Relaxed structures: I4/mmm MoSi2(001) on C2/m In2Si2O7(010)

6 cells of MoSi2(001) on 2 of In2Si2O7(010), with [1-20] along [101]; the film is strained by +1.5% and −2.1% in the plane and +0.4% along its normal. The learned potential PET-MAD placed the film on the substrate, for up to three pairs of terminations. DFT then relaxed up to 6 Å on each side of the interface, with the rest of the substrate held and the rest of the film rigid, and the same atoms of each slab alone.

The interface (20 In, 18 Mo, 70 O and 56 Si atoms), relaxed in r2SCAN+rVV10:
164
Lattice="3.2356 6.4791 0 -6.1727 6.4791 0 0 0 46.08" pbc="T T F"
O 0.711 1.803 6.97
O -2.183 4.679 6.967
O -0.757 8.283 6.97
O -3.651 11.158 6.967
In -0.737 3.241 7.079
In -2.205 9.721 7.079
O -3.821 6.48 8.071
O 0.883 6.48 8.071
Si -3.026 5.078 8.318
Si 1.678 5.078 8.318
Si -4.616 7.881 8.319
Si 0.088 7.881 8.319
O -1.916 2.439 8.594
O 0.444 4.042 8.594
O -3.385 8.919 8.594
O -1.024 10.521 8.594
O 0.632 1.422 9.673
O -2.104 5.057 9.674
O -0.836 7.901 9.673
O -3.572 11.536 9.674
In -0.736 3.241 10.169
In -2.205 9.72 10.169
In -0.001 0.001 11.085
In -1.469 6.48 11.085
O -1.404 1.713 11.439
O -0.067 4.766 11.44
O -2.873 8.192 11.439
O -1.535 11.245 11.44
O -3.086 3.24 12.768
O 1.618 3.24 12.768
Si -3.831 4.668 12.768
Si 0.873 4.668 12.768
O -2.637 5.768 12.768
O 2.067 5.768 12.768
O -5.004 7.191 12.768
O -0.3 7.191 12.768
Si -3.81 8.29 12.768
Si 0.894 8.29 12.768
O -1.419 1.716 14.114
O -0.05 4.764 14.114
O -2.888 8.195 14.114
O -1.518 11.243 14.114
In 0 0 14.428
In -1.469 6.479 14.428
In -0.734 3.24 15.418
In -2.203 9.719 15.418
O 0.685 1.524 15.732
O -2.153 4.955 15.732
O -0.784 8.003 15.732
O -3.622 11.434 15.732
O -1.903 2.528 17.078
O 0.434 3.951 17.078
Si -3.075 5.051 17.078
Si 1.629 5.051 17.078
O -3.821 6.479 17.078
O 0.883 6.479 17.078
Si -4.566 7.908 17.078
Si 0.138 7.908 17.078
O -3.371 9.007 17.078
O -1.034 10.43 17.078
O 0.685 1.524 18.424
O -2.153 4.955 18.424
O -0.784 8.003 18.424
O -3.622 11.434 18.424
In -0.734 3.24 18.738
In -2.203 9.719 18.738
In 0 0 19.728
In -1.469 6.479 19.728
O -1.419 1.716 20.042
O -0.05 4.764 20.042
O -2.888 8.195 20.042
O -1.518 11.243 20.042
O -3.086 3.24 21.388
O 1.618 3.24 21.388
Si -3.831 4.668 21.388
Si 0.873 4.668 21.388
O -2.637 5.768 21.388
O 2.067 5.768 21.388
O -5.004 7.191 21.388
O -0.3 7.191 21.388
Si -3.81 8.29 21.388
Si 0.894 8.29 21.388
O -1.405 1.683 22.721
O -0.035 4.758 22.733
O -2.902 8.2 22.733
O -1.532 11.275 22.721
In 0 0 23.063
In -1.469 6.479 23.074
In -0.765 3.186 23.991
In -2.172 9.772 23.991
O -2.066 4.864 24.332
O -0.871 8.094 24.332
O 0.689 1.402 24.493
O -3.626 11.556 24.493
O 0.481 6.391 25.519
O -3.418 6.567 25.519
O -1.944 2.412 25.643
O 0.399 3.821 25.59
Si 1.396 5.09 25.643
Si -4.333 7.868 25.643
O -3.336 9.137 25.59
O -0.993 10.547 25.643
Si -2.936 5.043 25.702
Si -0.001 7.916 25.702
O -1.979 4.917 27.044
O -0.957 8.042 27.045
O 2.011 5.059 27.162
O -4.948 7.899 27.162
In -0.578 2.92 27.262
In -2.359 10.039 27.262
Si -1.787 4.899 28.78
Si -1.15 8.059 28.78
Si 1.677 4.941 28.856
Si -4.486 5.103 28.907
Si 1.55 7.854 28.907
Si -4.613 8.017 28.856
Mo 0.038 3.274 30.036
Mo -2.974 9.684 30.036
Mo -3.086 3.24 30.232
Mo 0.065 6.401 30.224
Mo -3.001 6.557 30.224
Mo 0.001 0 30.258
Si 1.644 4.799 31.448
Si -4.618 4.853 31.438
Si 1.682 8.105 31.437
Si -4.58 8.159 31.448
Si -1.492 4.833 31.461
Si -1.444 8.125 31.461
Si 0.001 0 32.773
Si -3.086 3.239 32.775
Si 0.045 3.239 32.77
Si -3.039 6.482 32.777
Si 0.103 6.476 32.777
Si -2.981 9.718 32.77
Mo -1.543 1.62 34.085
Mo -4.629 4.859 34.085
Mo -1.493 4.859 34.085
Mo 1.643 4.859 34.085
Mo -4.579 8.099 34.085
Mo -1.443 8.099 34.085
Si 0.001 0 35.359
Si -3.086 3.24 35.359
Si 0.05 3.24 35.359
Si -3.036 6.479 35.359
Si 0.1 6.479 35.359
Si -2.986 9.719 35.359
Si -1.541 1.618 36.666
Si -4.627 4.857 36.666
Si -1.491 4.857 36.666
Si 1.645 4.857 36.666
Si -4.577 8.097 36.666
Si -1.441 8.097 36.666
Mo -3.085 3.237 37.919
Mo 0.051 3.237 37.919
Mo -6.171 6.477 37.919
Mo -3.035 6.477 37.919
Mo 0.101 6.477 37.919
Mo -2.985 9.716 37.919
Si -1.538 1.617 39.166
Si -4.625 4.856 39.166
Si -1.489 4.856 39.166
Si 1.647 4.856 39.166
Si -4.575 8.096 39.166
Si -1.439 8.096 39.166

The strained slab of I4/mmm MoSi2(001) alone (18 Mo and 36 Si atoms), relaxed in r2SCAN+rVV10:
54
Lattice="3.2356 6.4791 0 -6.1727 6.4791 0 0 0 24" pbc="T T F"
Si -1.542 1.621 6.896
Si -4.628 4.861 6.896
Si -1.492 4.861 6.896
Si 1.645 4.861 6.896
Si -4.578 8.101 6.896
Si -1.442 8.101 6.896
Mo 0.002 0.002 8.115
Mo -3.085 3.241 8.115
Mo 0.051 3.241 8.115
Mo -3.035 6.481 8.115
Mo 0.101 6.481 8.115
Mo -2.985 9.72 8.115
Si -1.542 1.621 9.392
Si -4.628 4.861 9.392
Si -1.492 4.861 9.392
Si 1.644 4.861 9.392
Si -4.578 8.101 9.392
Si -1.442 8.101 9.392
Si 0.001 0.002 10.691
Si -3.086 3.241 10.691
Si 0.05 3.241 10.691
Si -3.036 6.481 10.691
Si 0.1 6.481 10.691
Si -2.986 9.72 10.691
Mo -1.543 1.621 12.002
Mo -4.629 4.861 12.002
Mo -1.493 4.861 12.002
Mo 1.643 4.861 12.002
Mo -4.579 8.101 12.002
Mo -1.443 8.101 12.002
Si 0.001 0.002 13.277
Si -3.086 3.241 13.277
Si 0.05 3.241 13.277
Si -3.036 6.481 13.277
Si 0.1 6.481 13.277
Si -2.986 9.721 13.277
Si -1.541 1.62 14.583
Si -4.627 4.859 14.583
Si -1.491 4.859 14.583
Si 1.645 4.859 14.583
Si -4.577 8.099 14.583
Si -1.441 8.099 14.583
Mo -3.085 3.239 15.837
Mo 0.051 3.239 15.837
Mo -6.171 6.479 15.837
Mo -3.035 6.479 15.837
Mo 0.101 6.479 15.837
Mo -2.985 9.718 15.837
Si -1.538 1.618 17.084
Si -4.625 4.858 17.084
Si -1.489 4.858 17.084
Si 1.647 4.858 17.084
Si -4.575 8.098 17.084
Si -1.439 8.098 17.084
